Relaxed surfaces of Ni2Sb (C2/m)

Miller indices refer to the conventional cell with roughly a = 17.5 Å, b = 4.2 Å, c = 7.2 Å, beta = 97.8°. A slab's termination, or an adsorbate's site, needn't be the most stable one. Unless it was free, the lattice is the bulk crystal's, which may come from another functional.

A (100) slab (12 Ni and 6 Sb atoms), relaxed in r2SCAN with the first 9 atoms held:
18
Lattice="4.0698 0 0 0 7.1166 0 0 0 21.0023" pbc="T T F"
Sb 2.035 2.727 5.853
Sb 0 5.953 6.038
Ni 0 1.344 6.15
Ni 2.035 0.287 7.224
Ni 2.035 4.933 7.228
Ni 0 3.582 7.371
Sb 0 1.204 8.61
Ni 2.035 2.671 8.553
Ni 0 5.815 8.686
Sb 2.035 4.866 9.783
Ni 2.035 0.274 9.92
Ni 0 3.401 10.008
Ni 2.035 2.507 11.16
Ni 0 5.84 11.232
Ni 0 1.173 11.323
Ni 2.035 4.771 12.246
Sb 2.035 0.146 12.533
Sb 0 3.405 12.679

A (100) slab with H added as an adsorbate (1 H, 24 Ni and 12 Sb atoms), relaxed in r2SCAN with the first 18 atoms held:
37
Lattice="-8.1396 0 0 -4.0698 -7.1166 0 0 0 21.0023" pbc="T T F"
Sb -10.174 -4.39 5.853
Sb -6.105 -4.39 5.853
Sb -8.14 -1.164 6.038
Sb -4.07 -1.164 6.038
Ni -8.14 -5.772 6.15
Ni -4.07 -5.772 6.15
Ni -10.174 -6.83 7.224
Ni -6.105 -6.83 7.224
Ni -6.105 -2.183 7.228
Ni -2.035 -2.183 7.228
Ni -8.14 -3.535 7.371
Ni -4.07 -3.535 7.371
Sb -8.14 -5.912 8.61
Sb -4.07 -5.912 8.61
Ni -10.174 -4.446 8.553
Ni -6.105 -4.446 8.553
Ni -8.14 -1.301 8.686
Ni -4.07 -1.301 8.686
Sb -6.097 -2.24 9.788
Sb -2.029 -2.243 9.792
Ni -10.221 -6.831 9.952
Ni -6.083 -6.842 9.969
Ni -8.139 -3.701 10.041
Ni -4.065 -3.708 10.003
Ni -6.111 -4.6 11.141
Ni -8.169 -5.974 11.234
Ni -10.175 -4.575 11.188
Ni -8.089 -1.196 11.217
Ni -4.031 -1.309 11.265
Ni -4.085 -5.888 11.389
Ni -6.138 -2.375 12.247
Ni -1.902 -2.294 12.28
Sb -10.16 -6.968 12.553
Sb -6.19 -6.87 12.595
Sb -8.111 -3.902 12.749
Sb -4.03 -3.634 12.687
H -8.67 -1.571 12.654

A (100) slab with H added as an adsorbate (1 H, 24 Ni and 12 Sb atoms), relaxed in r2SCAN with the first 18 atoms held:
37
Lattice="-8.1396 0 0 -4.0698 -7.1166 0 0 0 21.0023" pbc="T T F"
Sb -10.174 -4.39 5.853
Sb -6.105 -4.39 5.853
Sb -8.14 -1.164 6.038
Sb -4.07 -1.164 6.038
Ni -8.14 -5.772 6.15
Ni -4.07 -5.772 6.15
Ni -10.174 -6.83 7.224
Ni -6.105 -6.83 7.224
Ni -6.105 -2.183 7.228
Ni -2.035 -2.183 7.228
Ni -8.14 -3.535 7.371
Ni -4.07 -3.535 7.371
Sb -8.14 -5.912 8.61
Sb -4.07 -5.912 8.61
Ni -10.174 -4.446 8.553
Ni -6.105 -4.446 8.553
Ni -8.14 -1.301 8.686
Ni -4.07 -1.301 8.686
Sb -6.108 -2.251 9.808
Sb -2.032 -2.251 9.808
Ni -10.128 -6.84 9.934
Ni -6.151 -6.84 9.934
Ni -8.14 -3.716 9.99
Ni -4.07 -3.718 10.062
Ni -4.07 -1.111 11.145
Ni -4.07 -6.031 11.197
Ni -10.19 -4.604 11.179
Ni -6.089 -4.604 11.179
Ni -8.14 -1.366 11.286
Ni -8.14 -5.848 11.406
Ni -5.86 -2.376 12.287
Ni -2.28 -2.376 12.287
Sb -10.202 -6.964 12.543
Sb -6.077 -6.964 12.543
H -4.07 -1.875 12.514
Sb -8.14 -3.57 12.662
Sb -4.07 -4.142 12.858

A (100) slab with CO added as an adsorbate (1 C, 24 Ni, 1 O and 12 Sb atoms), relaxed in r2SCAN with the first 18 atoms held:
38
Lattice="-8.1396 0 0 -4.0698 -7.1166 0 0 0 21.0023" pbc="T T F"
Sb -10.174 -4.39 5.853
Sb -6.105 -4.39 5.853
Sb -8.14 -1.164 6.038
Sb -4.07 -1.164 6.038
Ni -8.14 -5.772 6.15
Ni -4.07 -5.772 6.15
Ni -10.174 -6.83 7.224
Ni -6.105 -6.83 7.224
Ni -6.105 -2.183 7.228
Ni -2.035 -2.183 7.228
Ni -8.14 -3.535 7.371
Ni -4.07 -3.535 7.371
Sb -8.14 -5.912 8.61
Sb -4.07 -5.912 8.61
Ni -10.174 -4.446 8.553
Ni -6.105 -4.446 8.553
Ni -8.14 -1.301 8.686
Ni -4.07 -1.301 8.686
Sb -2.035 -2.266 9.826
Sb -6.105 -2.203 9.786
Ni -6.105 -6.855 9.871
Ni -10.174 -6.795 9.932
Ni -8.114 -3.71 9.96
Ni -4.095 -3.71 9.96
Ni -6.105 -4.634 11.119
Ni -10.174 -4.5 11.174
Ni -8.171 -5.967 11.306
Ni -4.039 -5.967 11.306
Ni -8.252 -1.369 11.276
Ni -3.957 -1.369 11.276
Ni -6.105 -2.362 12.24
Sb -6.105 -6.994 12.43
Sb -10.174 -6.996 12.541
Sb -8.146 -3.715 12.589
Sb -4.063 -3.715 12.589
Ni -2.035 -2.32 13.103
C -2.035 -2.226 14.852
O -2.035 -2.165 15.994

A (100) slab (24 Ni and 12 Sb atoms), relaxed in r2SCAN with the first 18 atoms held:
36
Lattice="-8.1396 0 0 -4.0698 -7.1166 0 0 0 21.0023" pbc="T T F"
Sb -10.174 -4.39 5.853
Sb -6.105 -4.39 5.853
Sb -8.14 -1.164 6.038
Sb -4.07 -1.164 6.038
Ni -8.14 -5.772 6.15
Ni -4.07 -5.772 6.15
Ni -10.174 -6.83 7.224
Ni -6.105 -6.83 7.224
Ni -6.105 -2.183 7.228
Ni -2.035 -2.183 7.228
Ni -8.14 -3.535 7.371
Ni -4.07 -3.535 7.371
Sb -8.14 -5.912 8.61
Sb -4.07 -5.912 8.61
Ni -10.174 -4.446 8.553
Ni -6.105 -4.446 8.553
Ni -8.14 -1.301 8.686
Ni -4.07 -1.301 8.686
Sb -6.105 -2.246 9.783
Sb -2.035 -2.244 9.783
Ni -10.174 -6.836 9.941
Ni -6.105 -6.833 9.939
Ni -8.14 -3.709 10.009
Ni -4.07 -3.709 10.009
Ni -10.174 -4.598 11.166
Ni -6.105 -4.595 11.165
Ni -8.137 -1.257 11.231
Ni -4.073 -1.257 11.231
Ni -8.139 -5.931 11.335
Ni -4.071 -5.931 11.335
Ni -6.105 -2.323 12.244
Ni -2.035 -2.325 12.238
Sb -6.105 -6.953 12.552
Sb -10.174 -6.95 12.553
Sb -8.14 -3.692 12.685
Sb -4.07 -3.692 12.685

A (100) slab (24 Ni and 12 Sb atoms), relaxed in HSE06+D4 with the first 18 atoms held:
36
Lattice="-8.1396 0 0 -4.0698 -7.1166 0 0 0 21.0023" pbc="T T F"
Sb -10.174 -4.39 5.853
Sb -6.105 -4.39 5.853
Sb -8.14 -1.164 6.038
Sb -4.07 -1.164 6.038
Ni -8.14 -5.772 6.15
Ni -4.07 -5.772 6.15
Ni -10.174 -6.83 7.224
Ni -6.105 -6.83 7.224
Ni -6.105 -2.183 7.228
Ni -2.035 -2.183 7.228
Ni -8.14 -3.535 7.371
Ni -4.07 -3.535 7.371
Sb -8.14 -5.912 8.61
Sb -4.07 -5.912 8.61
Ni -10.174 -4.446 8.553
Ni -6.105 -4.446 8.553
Ni -8.14 -1.301 8.686
Ni -4.07 -1.301 8.686
Ni -10.174 -6.917 9.737
Ni -6.105 -6.917 9.737
Sb -6.105 -2.29 9.759
Sb -2.035 -2.29 9.759
Ni -8.14 -3.726 9.91
Ni -4.07 -3.726 9.91
Ni -10.174 -4.672 11.082
Ni -6.105 -4.672 11.082
Ni -8.14 -6.041 11.207
Ni -4.07 -6.041 11.207
Ni -8.14 -1.421 11.213
Ni -4.07 -1.421 11.213
Sb -10.174 -7.087 12.243
Sb -6.105 -7.087 12.243
Ni -6.105 -2.455 12.276
Ni -2.035 -2.455 12.276
Sb -8.14 -3.825 12.472
Sb -4.07 -3.825 12.472

A (100) slab with H added as an adsorbate (1 H, 24 Ni and 12 Sb atoms), relaxed in HSE06+D4 with the first 18 atoms held:
37
Lattice="-8.1396 0 0 -4.0698 -7.1166 0 0 0 21.0023" pbc="T T F"
Sb -10.174 -4.39 5.853
Sb -6.105 -4.39 5.853
Sb -8.14 -1.164 6.038
Sb -4.07 -1.164 6.038
Ni -8.14 -5.772 6.15
Ni -4.07 -5.772 6.15
Ni -10.174 -6.83 7.224
Ni -6.105 -6.83 7.224
Ni -6.105 -2.183 7.228
Ni -2.035 -2.183 7.228
Ni -8.14 -3.535 7.371
Ni -4.07 -3.535 7.371
Sb -8.14 -5.912 8.61
Sb -4.07 -5.912 8.61
Ni -10.174 -4.446 8.553
Ni -6.105 -4.446 8.553
Ni -8.14 -1.301 8.686
Ni -4.07 -1.301 8.686
Ni -10.207 -6.917 9.749
Ni -6.083 -6.913 9.794
Sb -6.103 -2.285 9.753
Sb -2.026 -2.283 9.778
Ni -4.065 -3.714 9.893
Ni -8.137 -3.729 9.975
Ni -8.163 -6.061 11.102
Ni -10.17 -4.631 11.126
Ni -6.104 -4.645 11.067
Ni -8.11 -1.353 11.192
Ni -4.031 -1.421 11.236
Ni -4.086 -5.985 11.277
Ni -6.142 -2.465 12.243
Sb -10.149 -7.064 12.252
Sb -6.182 -6.976 12.337
Ni -1.909 -2.393 12.32
Sb -4.037 -3.737 12.475
Sb -8.116 -3.994 12.583
H -8.659 -1.66 12.638

A (100) slab with H added as an adsorbate (1 H, 24 Ni and 12 Sb atoms), relaxed in HSE06+D4 with the first 18 atoms held:
37
Lattice="-8.1396 0 0 -4.0698 -7.1166 0 0 0 21.0023" pbc="T T F"
Sb -10.174 -4.39 5.853
Sb -6.105 -4.39 5.853
Sb -8.14 -1.164 6.038
Sb -4.07 -1.164 6.038
Ni -8.14 -5.772 6.15
Ni -4.07 -5.772 6.15
Ni -10.174 -6.83 7.224
Ni -6.105 -6.83 7.224
Ni -6.105 -2.183 7.228
Ni -2.035 -2.183 7.228
Ni -8.14 -3.535 7.371
Ni -4.07 -3.535 7.371
Sb -8.14 -5.912 8.61
Sb -4.07 -5.912 8.61
Ni -10.174 -4.446 8.553
Ni -6.105 -4.446 8.553
Ni -8.14 -1.301 8.686
Ni -4.07 -1.301 8.686
Ni -10.127 -6.924 9.767
Ni -6.153 -6.924 9.767
Sb -6.106 -2.297 9.773
Sb -2.034 -2.297 9.773
Ni -8.14 -3.723 9.886
Ni -4.07 -3.744 10.036
Ni -4.07 -6.122 11.072
Ni -10.19 -4.657 11.115
Ni -6.089 -4.657 11.115
Ni -4.07 -1.27 11.12
Ni -8.14 -5.946 11.319
Ni -8.14 -1.463 11.267
Sb -10.212 -7.057 12.284
Sb -6.067 -7.057 12.284
Ni -5.879 -2.457 12.286
Ni -2.261 -2.457 12.286
Sb -8.14 -3.686 12.471
H -4.07 -1.929 12.523
Sb -4.07 -4.227 12.702

A (100) slab with CO added as an adsorbate (1 C, 24 Ni, 1 O and 12 Sb atoms), relaxed in HSE06+D4 with the first 18 atoms held:
38
Lattice="-8.1396 0 0 -4.0698 -7.1166 0 0 0 21.0023" pbc="T T F"
Sb -10.174 -4.39 5.853
Sb -6.105 -4.39 5.853
Sb -8.14 -1.164 6.038
Sb -4.07 -1.164 6.038
Ni -8.14 -5.772 6.15
Ni -4.07 -5.772 6.15
Ni -10.174 -6.83 7.224
Ni -6.105 -6.83 7.224
Ni -6.105 -2.183 7.228
Ni -2.035 -2.183 7.228
Ni -8.14 -3.535 7.371
Ni -4.07 -3.535 7.371
Sb -8.14 -5.912 8.61
Sb -4.07 -5.912 8.61
Ni -10.174 -4.446 8.553
Ni -6.105 -4.446 8.553
Ni -8.14 -1.301 8.686
Ni -4.07 -1.301 8.686
Ni -6.105 -6.904 9.737
Ni -10.174 -6.859 9.79
Sb -2.035 -2.287 9.771
Sb -6.105 -2.233 9.757
Ni -8.11 -3.716 9.884
Ni -4.099 -3.716 9.884
Ni -6.105 -4.692 11.075
Ni -10.174 -4.489 11.112
Ni -8.171 -6.036 11.224
Ni -4.038 -6.036 11.224
Ni -8.251 -1.466 11.25
Ni -3.958 -1.466 11.25
Ni -6.105 -2.452 12.232
Sb -2.035 -0.001 12.213
Sb -10.174 -7.087 12.316
Sb -8.149 -3.792 12.432
Sb -4.06 -3.792 12.432
Ni -2.035 -2.432 13.026
C -2.035 -2.292 14.781
O -2.035 -2.196 15.913
